Relaxed structures: F-43m ZnTe(110) on Fm-3m HfO2(110)

2 cells of ZnTe(110) on 3 of HfO2(110), with [001] along [1-1-2]; the film is strained by +1.4% and +1.4% in the plane and −0.8% along its normal. The learned potential PET-MAD placed the film on the substrate, for up to three pairs of terminations. DFT then relaxed up to 6 Å on each side of the interface, with the rest of the substrate held and the rest of the film rigid, and the same atoms of each slab alone.

The strained slab of F-43m ZnTe(110) alone (18 Te and 18 Zn atoms), relaxed in r2SCAN+rVV10:
36
Lattice="3.5624 5.0379 0 -7.1247 5.0379 0 0 0 30.72" pbc="T T F"
Te -0.011 6.184 6.673
Te -3.574 8.704 6.672
Zn -1.097 0.872 7.382
Zn -4.66 3.39 7.382
Zn -0.82 5.04 8.901
Zn -4.382 7.559 8.901
Te 0.081 2.535 8.985
Te -3.483 5.052 8.985
Zn -0.827 1.242 11.119
Zn -4.39 3.76 11.119
Te 0.074 6.293 11.083
Te -3.49 8.812 11.083
Te 0.086 2.526 13.226
Te -3.476 5.045 13.226
Zn -0.816 5.03 13.226
Zn -4.378 7.549 13.226
Zn -0.816 1.252 15.36
Zn -4.378 3.771 15.36
Te 0.086 6.305 15.361
Te -3.476 8.824 15.361
Te 0.086 2.526 17.495
Te -3.476 5.045 17.495
Zn -0.816 5.03 17.495
Zn -4.378 7.549 17.495
Zn -0.826 1.243 19.602
Zn -4.388 3.762 19.602
Te 0.074 6.295 19.639
Te -3.488 8.814 19.639
Te 0.08 2.534 21.736
Te -3.483 5.053 21.736
Zn -0.82 5.04 21.82
Zn -4.383 7.559 21.82
Zn -1.097 0.872 23.338
Zn -4.659 3.391 23.338
Te -0.013 6.182 24.048
Te -3.575 8.701 24.048
